Relaxed surfaces of Y3HfN4 (Cmmm)

Miller indices refer to the conventional cell with roughly a = 6.8 Å, b = 9.6 Å, c = 3.4 Å. A slab's termination, or an adsorbate's site, needn't be the most stable one. Unless it was free, the lattice is the bulk crystal's, which may come from another functional.

A (201) slab (3 Hf, 12 N and 9 Y atoms), relaxed in RPBE:
24
Lattice="6.8276 0 0 0.0122 6.8276 0 0 0 20.293" pbc="T T F"
Y 5.113 1.704 7.745
N 6.74 3.491 7.728
Y 1.713 5.11 7.745
N 3.503 6.734 7.728
Y 1.706 1.703 7.795
N 6.748 6.736 7.751
N 3.473 3.467 7.867
Hf 5.129 5.12 7.945
Y 0 0 10.146
Y 3.414 0 10.146
N 5.054 1.776 10.146
Y 0.006 3.414 10.146
Hf 3.42 3.414 10.146
N 1.785 5.051 10.146
N 5.078 5.069 10.095
N 1.762 1.759 10.198
Hf 1.71 1.707 12.348
N 3.367 3.361 12.426
N 0.092 0.092 12.542
Y 5.127 1.718 12.548
Y 1.727 5.124 12.548
Y 5.134 5.125 12.498
N 3.337 0.094 12.565
N 0.1 3.336 12.565

A (201) slab with N added as an adsorbate (3 Hf, 13 N and 9 Y atoms), relaxed in RPBE with the first 15 atoms held:
25
Lattice="6.8276 0 0 0.0122 6.8276 0 0 0 20.293" pbc="T T F"
Y 1.706 1.703 6.545
Y 5.113 1.704 6.495
N 6.74 3.491 6.478
Y 1.713 5.11 6.495
N 3.503 6.734 6.478
N 6.748 6.736 6.501
N 3.473 3.467 6.617
Hf 5.129 5.12 6.695
N 5.078 5.069 8.845
Y 0 0 8.896
Y 3.414 0 8.896
N 5.054 1.776 8.896
Y 0.006 3.414 8.896
Hf 3.42 3.414 8.896
N 1.785 5.051 8.896
N 1.739 1.736 8.949
N 3.402 3.396 10.937
Hf 1.67 1.667 11.145
N 0.119 0.119 11.289
N 3.34 0.116 11.288
N 0.121 3.34 11.288
Y 5.127 5.118 11.344
Y 5.102 1.768 11.385
Y 1.777 5.099 11.385
N 3.497 3.494 12.329

A (201) slab with N added as an adsorbate (3 Hf, 13 N and 9 Y atoms), relaxed in RPBE with the first 15 atoms held:
25
Lattice="6.8276 0 0 0.0122 6.8276 0 0 0 20.293" pbc="T T F"
Y 1.706 1.703 6.545
Y 5.113 1.704 6.495
N 6.74 3.491 6.478
Y 1.713 5.11 6.495
N 3.503 6.734 6.478
N 6.748 6.736 6.501
N 3.473 3.467 6.617
Hf 5.129 5.12 6.695
N 5.078 5.069 8.845
Y 0 0 8.896
Y 3.414 0 8.896
N 5.054 1.776 8.896
Y 0.006 3.414 8.896
Hf 3.42 3.414 8.896
N 1.785 5.051 8.896
N 1.743 1.74 8.935
N 3.394 3.387 10.931
Hf 1.701 1.698 11.178
N 0.097 0.097 11.296
N 3.334 0.062 11.278
N 0.068 3.334 11.278
Y 5.141 5.132 11.316
Y 5.098 1.738 11.38
Y 1.747 5.095 11.38
N 3.228 3.222 12.31

A (201) slab with N added as an adsorbate (3 Hf, 13 N and 9 Y atoms), relaxed in RPBE with the first 15 atoms held:
25
Lattice="6.8276 0 0 0.0122 6.8276 0 0 0 20.293" pbc="T T F"
Y 1.706 1.703 6.545
Y 5.113 1.704 6.495
N 6.74 3.491 6.478
Y 1.713 5.11 6.495
N 3.503 6.734 6.478
N 6.748 6.736 6.501
N 3.473 3.467 6.617
Hf 5.129 5.12 6.695
N 5.078 5.069 8.845
Y 0 0 8.896
Y 3.414 0 8.896
N 5.054 1.776 8.896
Y 0.006 3.414 8.896
Hf 3.42 3.414 8.896
N 1.785 5.051 8.896
N 1.777 1.753 8.916
N 0.057 3.373 11.061
N 3.425 3.358 11.128
Hf 1.72 1.687 11.186
N 0.103 0.037 11.251
N 3.347 0.08 11.33
Y 5.107 5.159 11.269
Y 5.168 1.728 11.383
Y 1.717 5.073 11.39
N 0.412 3.075 12.398

A (010) slab with N2Y2 beyond the crystal's formula (2 Hf, 10 N and 8 Y atoms), relaxed in r2SCAN:
20
Lattice="3.3753 0 0 0 6.7893 0 0 0 25.0624" pbc="T T F"
N 0 0 7.809
Y 1.688 1.699 7.795
Y 1.688 5.09 7.795
N 0 3.395 7.922
N 1.688 1.815 10.107
Hf 0 3.395 10.143
N 1.688 4.975 10.107
Y 0 0 10.163
N 0 3.395 12.412
Y 1.688 1.697 12.531
Y 1.688 5.092 12.531
N 0 0 12.65
Hf 0 0 14.919
Y 0 3.395 14.9
N 1.688 1.58 14.955
N 1.688 5.209 14.955
N 0 0 17.14
Y 1.688 1.695 17.268
N 0 3.395 17.254
Y 1.688 5.094 17.268

A (010) slab with N2Y4 beyond the crystal's formula (4 Hf, 18 N and 16 Y atoms), relaxed in r2SCAN:
38
Lattice="3.3753 0 0 0 13.5787 0 0 0 25.0624" pbc="T T F"
N 0 0.002 7.82
Y 1.688 1.665 7.817
Y 1.688 4.948 7.781
Y 1.688 8.629 7.768
Y 1.688 11.917 7.81
N 0 3.411 7.915
N 0 10.168 7.904
N 1.688 1.807 10.117
N 1.688 4.957 10.1
N 1.688 8.619 10.092
N 1.688 11.774 10.11
Y 0 0.003 10.188
Hf 0 3.394 10.185
Y 0 6.788 10.205
Hf 0 10.183 10.169
N 0 3.389 12.435
N 0 10.189 12.409
Y 1.688 1.696 12.549
Y 1.688 5.092 12.531
Y 1.688 8.488 12.514
Y 1.688 11.881 12.531
N 0 6.795 12.627
N 0 13.573 12.653
Hf 0 0.001 14.893
Y 0 3.396 14.857
Hf 0 6.79 14.877
N 1.688 8.377 14.945
Y 0 10.181 14.874
N 1.688 1.565 14.971
N 1.688 5.227 14.962
N 1.688 11.989 14.953
N 0 6.773 17.147
N 0 0.016 17.158
Y 1.688 8.519 17.245
N 0 10.182 17.242
Y 1.688 1.555 17.295
Y 1.688 5.236 17.282
Y 1.688 11.846 17.252

A (010) slab with HfN2Y beyond the crystal's formula (3 Hf, 10 N and 7 Y atoms), relaxed in r2SCAN:
20
Lattice="3.3753 0 0 0 6.7893 0 0 0 24.8588" pbc="T T F"
Y 0 0 7.674
N 1.688 1.837 7.666
N 1.688 4.953 7.666
Hf 0 3.395 7.833
N 0 3.395 9.894
N 0 0 10.055
Y 1.688 1.671 10.072
Y 1.688 5.119 10.072
Hf 0 0 12.429
N 1.688 1.577 12.429
Y 0 3.395 12.429
N 1.688 5.212 12.429
N 0 0 14.804
Y 1.688 1.671 14.786
Y 1.688 5.119 14.786
N 0 3.395 14.965
Hf 0 3.395 17.026
Y 0 0 17.184
N 1.688 1.837 17.193
N 1.688 4.953 17.193

A (010) slab with Y2 beyond the crystal's formula (3 Hf, 12 N and 11 Y atoms), relaxed in r2SCAN:
26
Lattice="3.3753 0 0 0 6.7893 0 0 0 29.6382" pbc="T T F"
Y 1.688 1.602 7.695
Y 1.688 5.187 7.695
N 0 0 7.82
N 1.688 1.573 10.012
N 1.688 5.217 10.012
Hf 0 0 10.069
Y 0 3.395 10.082
N 0 0 12.345
Y 1.688 1.696 12.428
Y 1.688 5.093 12.428
N 0 3.395 12.533
Y 0 0 14.819
N 1.688 1.816 14.819
Hf 0 3.395 14.819
N 1.688 4.973 14.819
N 0 3.395 17.105
Y 1.688 1.696 17.21
Y 1.688 5.093 17.21
N 0 0 17.293
Hf 0 0 19.57
N 1.688 1.573 19.626
Y 0 3.395 19.556
N 1.688 5.217 19.626
N 0 0 21.818
Y 1.688 1.602 21.944
Y 1.688 5.187 21.944

A (201) slab with O added as an adsorbate (4 Hf, 16 N, 1 O and 12 Y atoms), relaxed in RPBE with the first 16 atoms held:
33
Lattice="6.8276 0 0 0.0122 6.8276 0 0 0 22.709" pbc="T T F"
Y 1.707 1.704 6.548
Y 5.115 1.705 6.493
N 6.743 3.49 6.487
Y 1.714 5.111 6.493
N 3.502 6.737 6.487
N 6.752 6.739 6.523
N 3.469 3.463 6.623
Hf 5.133 5.124 6.7
N 5.081 5.072 8.796
Y 0.017 0.017 8.919
Y 3.405 0.012 8.913
N 1.772 1.769 8.918
N 5.053 1.776 8.854
Y 0.018 3.405 8.913
Hf 3.4 3.393 8.879
N 1.786 5.05 8.854
N 3.35 3.356 11.194
N 3.408 0.062 11.341
N 0.111 3.346 11.284
Y 1.74 5.102 11.345
N 0.009 0.045 11.38
Hf 1.729 1.797 11.367
Y 5.119 1.763 11.399
Y 5.128 5.076 11.4
N 1.636 1.575 13.42
Hf 0.02 0.013 13.516
N 1.607 5.37 13.598
N 5.233 5.247 13.713
Y 3.431 0.032 13.761
N 5.232 1.641 13.775
Y 3.36 3.426 14.128
Y 0.199 3.429 14.153
O 1.875 3.347 15.521

A (201) slab with O added as an adsorbate (4 Hf, 16 N, 1 O and 12 Y atoms), relaxed in RPBE with the first 16 atoms held:
33
Lattice="6.8276 0 0 0.0122 6.8276 0 0 0 22.709" pbc="T T F"
Y 1.707 1.704 6.548
Y 5.115 1.705 6.493
N 6.743 3.49 6.487
Y 1.714 5.111 6.493
N 3.502 6.737 6.487
N 6.752 6.739 6.523
N 3.469 3.463 6.623
Hf 5.133 5.124 6.7
N 5.081 5.072 8.796
Y 0.017 0.017 8.919
Y 3.405 0.012 8.913
N 1.772 1.769 8.918
N 5.053 1.776 8.854
Y 0.018 3.405 8.913
Hf 3.4 3.393 8.879
N 1.786 5.05 8.854
N 3.388 3.421 11.204
N 3.365 0.034 11.349
Y 5.134 1.716 11.343
N 0.09 3.31 11.298
N 0.074 0.063 11.384
Hf 1.672 1.722 11.372
Y 1.707 5.111 11.371
Y 5.165 5.114 11.377
N 1.85 1.81 13.413
N 4.963 1.828 13.58
Y 3.428 3.484 13.683
N 5.205 5.235 13.726
Y 3.421 0.09 13.78
N 1.652 5.226 13.773
Hf 0.041 6.684 13.828
Y 0.008 3.059 14.112
O 0.104 1.087 15.325

A (201) slab with O added as an adsorbate (4 Hf, 16 N, 1 O and 12 Y atoms), relaxed in RPBE with the first 16 atoms held:
33
Lattice="6.8276 0 0 0.0122 6.8276 0 0 0 22.709" pbc="T T F"
Y 1.707 1.704 6.548
Y 5.115 1.705 6.493
N 6.743 3.49 6.487
Y 1.714 5.111 6.493
N 3.502 6.737 6.487
N 6.752 6.739 6.523
N 3.469 3.463 6.623
Hf 5.133 5.124 6.7
N 5.081 5.072 8.796
Y 0.017 0.017 8.919
Y 3.405 0.012 8.913
N 1.772 1.769 8.918
N 5.053 1.776 8.854
Y 0.018 3.405 8.913
Hf 3.4 3.393 8.879
N 1.786 5.05 8.854
N 3.39 3.384 11.241
N 0.093 0.092 11.253
N 3.345 0.06 11.373
Hf 1.676 1.673 11.398
Y 5.136 1.698 11.37
N 0.066 3.345 11.373
Y 1.707 5.133 11.37
Y 5.152 5.142 11.372
N 1.731 1.728 13.5
N 5.117 1.695 13.698
Y 3.432 3.426 13.714
N 1.704 5.114 13.698
N 5.175 5.166 13.687
Y 3.381 0.015 13.844
Y 0.021 3.381 13.844
Hf 6.819 6.807 13.999
O 0.234 0.233 15.783

A (201) slab (4 Hf, 16 N and 12 Y atoms), relaxed in RPBE with the first 16 atoms held:
32
Lattice="6.8276 0 0 0.0122 6.8276 0 0 0 22.709" pbc="T T F"
Y 1.707 1.704 6.548
Y 5.115 1.705 6.493
N 6.743 3.49 6.487
Y 1.714 5.111 6.493
N 3.502 6.737 6.487
N 6.752 6.739 6.523
N 3.469 3.463 6.623
Hf 5.133 5.124 6.7
N 5.081 5.072 8.796
Y 0.017 0.017 8.919
Y 3.405 0.012 8.913
N 1.772 1.769 8.918
N 5.053 1.776 8.854
Y 0.018 3.405 8.913
Hf 3.4 3.393 8.879
N 1.786 5.05 8.854
Hf 1.74 1.736 11.328
Y 5.122 1.724 11.295
N 3.367 3.361 11.29
Y 1.733 5.119 11.295
Y 5.122 5.112 11.289
N 0.057 0.057 11.409
N 3.354 0.079 11.355
N 0.085 3.354 11.355
Hf 0.008 0.008 13.507
N 1.669 1.667 13.584
Y 3.427 0.02 13.714
N 5.225 1.64 13.72
Y 0.024 3.426 13.712
Y 3.431 3.429 13.656
N 1.651 5.22 13.719
N 5.227 5.218 13.686
